Relaxed structures: C2/c Y2SiO5(20-1) on P42/mcm AgTaF6(110)

2 cells of Y2SiO5(20-1) on 2 of AgTaF6(110), with [010] along [1-10]; the film is strained by +4.4% and +3.8% in the plane and −2.6% along its normal. The learned potential PET-MAD placed the film on the substrate, for up to three pairs of terminations. DFT then relaxed up to 6 Å on each side of the interface, with the rest of the substrate held and the rest of the film rigid, and the same atoms of each slab alone.

The interface (24 Ag, 144 F, 120 O, 24 Si, 24 Ta and 48 Y atoms), relaxed in r2SCAN+rVV10:
384
Lattice="7.0016 0 0 0 18.5537 0 0 0 56" pbc="T T F"
F 6.988 9.265 7.197
F 6.988 18.542 7.197
F 6.996 3.294 7.704
F 0.004 5.981 7.711
F 6.996 12.571 7.704
F 0.004 15.258 7.711
F 5.061 4.636 9.046
Ta 6.999 4.634 9.008
F 5.061 13.913 9.046
Ta 6.999 13.911 9.008
F 1.39 1.314 9.08
F 5.593 1.316 9.089
F 1.936 4.628 9.051
F 1.386 7.954 9.098
F 5.597 7.953 9.101
Ta 6.992 9.274 9.06
F 1.39 10.591 9.08
F 5.593 10.593 9.089
F 1.936 13.904 9.051
F 1.386 17.231 9.098
F 5.597 17.23 9.101
Ta 6.992 18.551 9.06
Ag 3.49 2.41 9.215
Ag 3.491 6.867 9.216
Ag 3.49 11.687 9.215
Ag 3.491 16.143 9.216
F 6.995 3.317 10.414
F 6.997 5.946 10.419
F 6.995 12.594 10.414
F 6.997 15.223 10.419
F 3.495 0 10.793
F 3.495 9.277 10.793
F 6.989 0.01 10.983
F 6.989 9.287 10.983
F 3.501 3.313 11.35
F 3.501 12.59 11.35
F 3.506 5.965 11.35
F 3.506 15.242 11.35
Ag 6.999 2.372 12.601
Ag 6.999 6.901 12.6
Ag 6.999 11.649 12.601
Ag 6.999 16.178 12.6
Ta 3.499 0 12.708
F 2.147 1.342 12.709
F 4.855 1.338 12.697
F 1.595 4.638 12.7
Ta 3.504 4.639 12.723
F 5.413 4.635 12.7
F 2.145 7.936 12.703
F 4.854 7.937 12.701
Ta 3.499 9.277 12.708
F 2.147 10.619 12.709
F 4.855 10.615 12.697
F 1.595 13.915 12.7
Ta 3.504 13.915 12.723
F 5.413 13.912 12.7
F 2.145 17.213 12.703
F 4.854 17.214 12.701
F 3.501 3.299 14.061
F 3.501 5.978 14.061
F 3.501 12.576 14.061
F 3.501 15.254 14.061
F 0 0 14.29
F 0 9.277 14.29
F 3.501 0 14.619
F 3.501 9.277 14.619
F 0 3.299 14.848
F 0 5.978 14.848
F 0 12.576 14.848
F 0 15.254 14.848
Ta 0 0 16.205
F 1.357 1.339 16.205
F 5.644 1.339 16.205
Ag 3.501 2.319 16.205
Ta 0 4.638 16.205
F 1.915 4.638 16.205
F 5.087 4.638 16.205
Ag 3.501 6.958 16.205
F 1.357 7.938 16.205
F 5.644 7.938 16.205
Ta 0 9.277 16.205
F 1.357 10.616 16.205
F 5.644 10.616 16.205
Ag 3.501 11.596 16.205
Ta 0 13.915 16.205
F 1.915 13.915 16.205
F 5.087 13.915 16.205
Ag 3.501 16.235 16.205
F 1.357 17.215 16.205
F 5.644 17.215 16.205
F 0 3.299 17.562
F 0 5.978 17.562
F 0 12.576 17.562
F 0 15.254 17.562
F 3.501 0 17.791
F 3.501 9.277 17.791
F 0 0 18.12
F 0 9.277 18.12
F 3.501 3.299 18.348
F 3.501 5.978 18.348
F 3.501 12.576 18.348
F 3.501 15.254 18.348
Ta 3.501 0 19.706
F 2.143 1.339 19.706
F 4.858 1.339 19.706
Ag 0 2.319 19.706
F 1.586 4.638 19.706
Ta 3.501 4.638 19.706
F 5.416 4.638 19.706
Ag 0 6.958 19.706
F 2.143 7.938 19.706
F 4.858 7.938 19.706
Ta 3.501 9.277 19.706
F 2.143 10.616 19.706
F 4.858 10.616 19.706
Ag 0 11.596 19.706
F 1.586 13.915 19.706
Ta 3.501 13.915 19.706
F 5.416 13.915 19.706
Ag 0 16.235 19.706
F 2.143 17.215 19.706
F 4.858 17.215 19.706
F 3.501 3.299 21.063
F 3.501 5.978 21.063
F 3.501 12.576 21.063
F 3.501 15.254 21.063
F 0 0 21.292
F 0 9.277 21.292
F 3.501 0 21.621
F 3.501 9.277 21.621
F 0 3.299 21.849
F 0 5.978 21.849
F 0 12.576 21.849
F 0 15.254 21.849
F 1.969 4.661 23.028
F 5.058 14.008 23.025
F 1.451 1.369 23.055
F 1.868 13.868 23.126
Ta 0.069 0.06 23.189
F 5.741 1.422 23.174
Ta 0.073 4.615 23.196
F 5.663 7.913 23.174
F 1.425 7.953 23.232
Ta 0.026 9.242 23.183
F 1.329 10.621 23.162
Ag 3.541 11.652 23.202
Ta 6.963 13.928 23.197
F 1.407 17.264 23.23
F 5.155 4.563 23.291
Ag 3.553 6.705 23.326
F 5.631 10.545 23.26
F 5.716 17.29 23.297
Ag 3.592 2.31 23.38
Ag 3.561 16.173 23.385
F 0.249 3.348 24.582
F 0.062 5.983 24.55
F 6.667 12.641 24.593
F 0.102 15.224 24.564
F 0.206 0.233 25.117
F 0.035 9.292 25.117
F 3.373 9.749 25.126
F 2.167 12.279 25.129
F 3.671 14.357 25.168
F 4.315 0.293 25.268
F 3.174 5.22 25.255
F 2.663 2.75 25.641
F 4.647 7.453 25.647
F 2.906 16.874 25.725
F 2.095 7.525 26.111
F 5.375 16.626 26.132
F 5.184 3.48 26.211
F 4.333 12 26.443
Ta 2.938 13.309 26.512
Ta 3.526 8.629 26.616
Ag 6.625 11.219 26.591
Ta 3.493 4.091 26.742
Ag 6.775 6.595 26.705
Ag 0.728 16.896 26.729
F 1.604 14.606 26.819
Ta 4.137 17.855 26.921
Ag 0.611 1.931 27.021
F 2.549 0.432 27.117
F 5.126 9.427 27.28
F 5.072 0.956 27.544
F 1.747 4.594 27.508
F 2.316 9.866 27.516
F 4.325 5.556 27.556
F 1.672 12.204 27.554
F 4.143 14.157 27.767
F 3.535 2.868 28.212
O 3.199 16.818 28.248
F 3.42 7.832 28.391
F 5.804 17.44 28.403
O 0.013 6.612 28.791
O 0.647 2.384 29.193
O 4.309 11.586 29.295
Y 2.161 10.991 29.608
Y 5.45 1.75 29.675
O 5.558 4.051 29.739
Y 0.742 4.623 29.767
O 0.324 9.218 29.789
O 2.262 13.395 29.836
Si 3.224 17.09 29.883
Si 6.857 7.66 30.026
Y 4.466 13.686 30.008
O 6.659 14.511 29.992
O 3.641 0.109 30.053
O 3.026 5.21 30.098
O 0.293 11.951 30.516
O 4.302 16.04 30.509
Y 6.489 16.778 30.516
Si 0.815 13.516 30.584
O 1.774 16.847 30.598
Si 4.231 4.273 30.675
Y 3.014 7.445 30.677
O 5.349 7.754 30.695
Y 5.496 10.45 30.744
Y 1.883 1.432 30.814
O 3.772 2.714 30.918
O 6.647 0.502 31.027
O 0.823 6.874 31.105
O 3.175 9.73 31.05
O 1.119 3.439 31.708
O 4.77 12.468 31.795
O 4.759 4.881 32.082
O 1.159 14.01 32.097
O 6.697 16.749 32.665
O 3.3 7.518 32.758
Y 5.591 6.788 32.944
Y 1.984 16.001 32.886
O 1.86 0.439 32.958
O 5.415 9.65 32.977
Y 6.543 0.474 33.288
Si 0.856 3.76 33.284
Y 3.108 9.75 33.309
Si 4.389 12.989 33.279
O 3.899 14.556 33.275
O 0.925 10.543 33.448
O 4.411 1.251 33.484
O 0.322 5.284 33.523
O 6.737 2.702 33.829
Y 4.551 3.562 33.937
O 3.235 12.014 33.889
O 3.621 17.259 33.879
Si 3.18 0.292 33.957
O 0.21 8.006 33.977
Si 6.727 9.566 33.98
Y 1.041 12.792 33.963
O 2.244 3.68 34.199
O 5.745 12.957 34.199
Y 2.061 6.518 34.312
Y 5.562 15.795 34.312
O 4.399 5.814 34.546
O 0.898 15.09 34.546
O 2.757 8.574 35.191
O 6.258 17.851 35.191
O 2.755 0.738 35.473
O 6.256 10.015 35.473
O 4.393 3.502 36.12
O 0.892 12.778 36.12
Y 2.06 2.795 36.35
Y 5.561 12.071 36.35
O 2.24 5.644 36.464
O 5.741 14.921 36.464
Y 4.55 5.789 36.718
Si 3.17 9.05 36.694
Y 1.049 15.066 36.718
Si 6.67 18.326 36.694
O 0.182 1.327 36.771
O 6.73 6.605 36.844
O 3.683 10.604 36.771
O 3.229 15.882 36.844
O 0.377 4.048 37.339
O 4.329 8.048 37.273
O 3.878 13.325 37.339
O 0.829 17.324 37.273
Si 0.889 5.602 37.418
Y 6.513 8.866 37.397
Si 4.39 14.879 37.418
Y 3.012 18.142 37.397
O 1.818 9.011 37.648
O 5.319 18.288 37.648
Y 5.502 2.583 37.761
Y 2.001 11.86 37.761
O 3.167 1.879 37.995
O 6.668 11.156 37.995
O 4.807 4.637 38.64
O 1.306 13.914 38.64
O 1.306 6.076 38.921
O 4.806 15.353 38.921
O 6.668 8.84 39.568
O 3.167 18.117 39.568
Y 2.006 8.131 39.798
Y 5.506 17.408 39.798
O 5.324 1.705 39.913
O 1.823 10.982 39.913
Si 4.394 5.114 40.142
Si 0.893 14.391 40.142
Y 3.014 1.85 40.168
O 3.877 6.667 40.216
Y 6.515 11.127 40.168
O 0.377 15.944 40.216
O 0.833 2.668 40.294
O 4.334 11.944 40.294
O 3.235 4.112 40.724
O 6.736 13.389 40.724
O 0.186 0.111 40.791
Y 1.052 4.929 40.846
O 3.686 9.388 40.791
Y 4.553 14.205 40.846
Si 6.674 1.665 40.868
Si 3.173 10.941 40.868
O 5.745 5.082 41.097
O 2.244 14.359 41.097
Y 5.562 7.919 41.209
Y 2.061 17.196 41.209
O 0.898 7.215 41.444
O 4.399 16.492 41.444
O 2.757 0.698 42.089
O 6.258 9.975 42.089
O 6.256 2.139 42.371
O 2.755 11.416 42.371
O 0.892 4.903 43.017
O 4.393 14.18 43.017
Y 5.561 4.196 43.248
Y 2.06 13.473 43.248
O 5.741 7.045 43.362
O 2.24 16.322 43.362
Si 3.17 1.174 43.592
Y 1.049 7.19 43.616
Si 6.67 10.451 43.592
Y 4.55 16.467 43.616
O 3.683 2.728 43.669
O 3.229 8.006 43.742
O 0.182 12.005 43.669
O 6.73 17.283 43.742
O 4.388 0.187 44.091
O 3.828 5.452 44.065
O 0.887 9.464 44.091
O 0.327 14.729 44.065
Y 6.557 0.962 44.237
Y 3.056 10.239 44.237
Si 4.37 6.975 44.29
Si 0.869 16.252 44.29
O 1.86 1.05 44.604
O 5.361 10.327 44.604
Y 2.108 3.986 44.721
Y 5.609 13.263 44.721
O 6.769 3.241 44.835
O 3.268 12.518 44.835
O 1.172 5.953 45.543
O 4.672 15.23 45.543
O 4.641 7.342 45.846
O 1.14 16.618 45.846
O 4.157 3.796 46.346
O 0.656 13.073 46.346
O 6.575 1.008 46.504
O 3.074 10.285 46.504
Y 1.858 0.187 46.845
Y 5.359 9.464 46.845
Y 6.378 3.3 46.858
O 0.157 8.084 46.896
Y 2.878 12.577 46.858
O 3.658 17.361 46.896
O 1.72 3.001 47.015
Si 0.633 6.501 46.984
O 5.221 12.277 47.015
Si 4.134 15.778 46.984
O 6.449 5.519 47.533
O 2.948 14.796 47.533
Si 3.284 3.109 47.596
Si 6.784 12.386 47.596
Y 4.152 6.164 47.744
Y 0.651 15.441 47.744
O 3.774 1.527 47.819
O 0.273 10.804 47.819
O 1.972 6.723 47.903
Y 1.99 9.027 47.854
O 5.473 16 47.903
Y 5.491 18.304 47.854
O 4.104 8.393 48.293
O 0.603 17.67 48.293
O 3.609 4.187 48.745
O 0.109 13.464 48.745

The strained slab of C2/c Y2SiO5(20-1) alone (120 O, 24 Si and 48 Y atoms), relaxed in r2SCAN+rVV10:
192
Lattice="7.0016 0 0 0 18.5537 0 0 0 33.6" pbc="T T F"
O 0.178 6.535 6.889
O 3.68 15.812 6.892
O 0.59 2.317 7.25
O 4.091 11.592 7.249
O 5.451 4.001 7.627
O 1.951 13.277 7.627
Y 5.472 1.698 7.718
O 0.269 9.238 7.703
Y 1.971 10.974 7.717
O 3.769 18.517 7.701
Y 0.645 4.508 7.806
Y 4.147 13.783 7.806
O 2.927 5.207 8.027
Si 6.814 7.655 7.991
O 6.428 14.483 8.027
Si 3.315 16.933 7.992
O 5.235 7.758 8.525
O 1.736 17.035 8.527
Si 4.127 4.232 8.567
Si 0.627 13.509 8.566
Y 1.85 1.237 8.7
O 3.642 2.653 8.672
Y 2.885 7.433 8.704
Y 5.351 10.513 8.7
O 0.141 11.929 8.671
Y 6.387 16.71 8.704
O 6.578 0.445 9.053
O 3.077 9.721 9.053
O 0.674 7.075 9.288
O 4.179 16.359 9.29
O 1.075 3.348 9.709
O 4.577 12.623 9.709
O 4.683 4.801 9.989
O 1.182 14.077 9.989
O 3.291 7.49 10.716
O 6.793 16.767 10.717
Y 5.615 6.78 10.849
Y 2.114 16.058 10.85
O 1.901 0.392 10.918
O 5.402 9.669 10.918
Y 6.584 0.493 11.327
Si 0.846 3.735 11.27
Y 3.083 9.77 11.327
Si 4.347 13.011 11.27
O 4.423 1.264 11.439
O 0.922 10.542 11.439
O 0.306 5.266 11.461
O 3.808 14.542 11.459
Si 3.207 0.295 11.947
O 6.734 2.703 11.877
Y 4.548 3.579 11.931
Si 6.708 9.572 11.947
O 3.234 11.98 11.877
Y 1.048 12.856 11.931
O 0.156 7.999 11.984
O 3.657 17.276 11.985
O 2.234 3.683 12.169
O 5.735 12.96 12.169
Y 2.051 6.521 12.281
Y 5.552 15.797 12.281
O 4.389 5.816 12.516
O 0.888 15.093 12.516
O 2.747 8.577 13.161
O 6.248 17.854 13.161
O 2.745 0.741 13.443
O 6.246 10.018 13.443
O 4.383 3.504 14.089
O 0.883 12.781 14.089
Y 2.05 2.797 14.32
Y 5.551 12.074 14.32
O 2.23 5.646 14.434
O 5.731 14.923 14.434
O 0.172 1.329 14.741
Y 4.54 5.792 14.688
Si 3.16 9.052 14.664
O 3.673 10.606 14.741
Y 1.039 15.069 14.688
Si 6.66 18.329 14.664
O 6.72 6.608 14.814
O 3.219 15.885 14.814
O 4.319 8.05 15.243
O 0.819 17.327 15.243
O 0.368 4.051 15.309
O 3.868 13.328 15.309
Si 0.88 5.605 15.388
Y 6.503 8.868 15.367
Si 4.38 14.882 15.388
Y 3.003 18.145 15.367
O 1.808 9.014 15.618
O 5.309 18.291 15.618
Y 5.492 2.586 15.731
Y 1.991 11.863 15.731
O 3.157 1.882 15.965
O 6.658 11.159 15.965
O 4.797 4.64 16.609
O 1.296 13.916 16.609
O 1.296 6.079 16.891
O 4.797 15.356 16.891
O 6.658 8.843 17.537
O 3.157 18.12 17.537
Y 1.996 8.134 17.768
Y 5.497 17.41 17.768
O 5.314 1.708 17.882
O 1.813 10.985 17.882
Y 3.004 1.853 18.137
Si 4.384 5.117 18.112
Y 6.505 11.129 18.137
Si 0.883 14.394 18.112
O 3.868 6.67 18.186
O 0.367 15.947 18.186
O 0.823 2.671 18.264
O 4.324 11.947 18.264
O 3.226 4.115 18.693
O 6.726 13.392 18.693
O 0.176 0.114 18.76
Si 6.664 1.667 18.838
Y 1.042 4.931 18.816
O 3.676 9.39 18.76
Si 3.163 10.944 18.838
Y 4.543 14.208 18.816
O 5.735 5.084 19.066
O 2.234 14.361 19.066
Y 5.552 7.922 19.179
Y 2.051 17.199 19.179
O 0.888 7.218 19.414
O 4.389 16.494 19.414
O 2.747 0.701 20.058
O 6.248 9.978 20.058
O 6.246 2.142 20.34
O 2.745 11.419 20.34
O 0.883 4.906 20.987
O 4.383 14.182 20.987
Y 5.551 4.199 21.217
Y 2.05 13.475 21.217
O 5.731 7.048 21.331
O 2.23 16.325 21.331
Si 3.16 1.177 21.562
O 3.673 2.731 21.639
Y 1.039 7.193 21.585
Si 6.66 10.453 21.562
O 0.172 12.008 21.639
Y 4.54 16.47 21.585
O 3.219 8.009 21.712
O 6.72 17.286 21.712
O 3.818 5.455 22.034
O 0.317 14.732 22.034
O 4.378 0.19 22.061
O 0.877 9.467 22.061
Y 6.547 0.965 22.207
Y 3.047 10.242 22.207
Si 4.36 6.978 22.26
Si 0.859 16.255 22.26
O 1.85 1.053 22.574
O 5.351 10.33 22.574
Y 2.099 3.989 22.69
Y 5.599 13.266 22.69
O 6.759 3.244 22.804
O 3.258 12.521 22.804
O 1.162 5.956 23.513
O 4.663 15.233 23.513
O 4.631 7.344 23.815
O 1.131 16.621 23.815
O 4.147 3.799 24.316
O 0.646 13.075 24.316
O 6.565 1.011 24.473
O 3.064 10.287 24.473
Y 1.848 0.19 24.814
Y 6.369 3.303 24.828
Y 5.349 9.467 24.814
Y 2.868 12.58 24.828
O 0.147 8.087 24.866
O 3.648 17.364 24.866
O 1.71 3.003 24.984
Si 0.623 6.504 24.954
O 5.211 12.28 24.984
Si 4.124 15.781 24.954
O 6.439 5.522 25.503
O 2.938 14.799 25.503
Si 3.274 3.112 25.566
Si 6.775 12.389 25.566
Y 4.142 6.167 25.714
Y 0.641 15.444 25.714
O 3.764 1.53 25.789
Y 1.981 9.03 25.824
O 0.263 10.807 25.789
Y 5.481 18.307 25.824
O 1.962 6.726 25.872
O 5.463 16.003 25.872
O 4.094 8.396 26.263
O 0.593 17.673 26.263
O 3.599 4.19 26.715
O 0.099 13.467 26.715
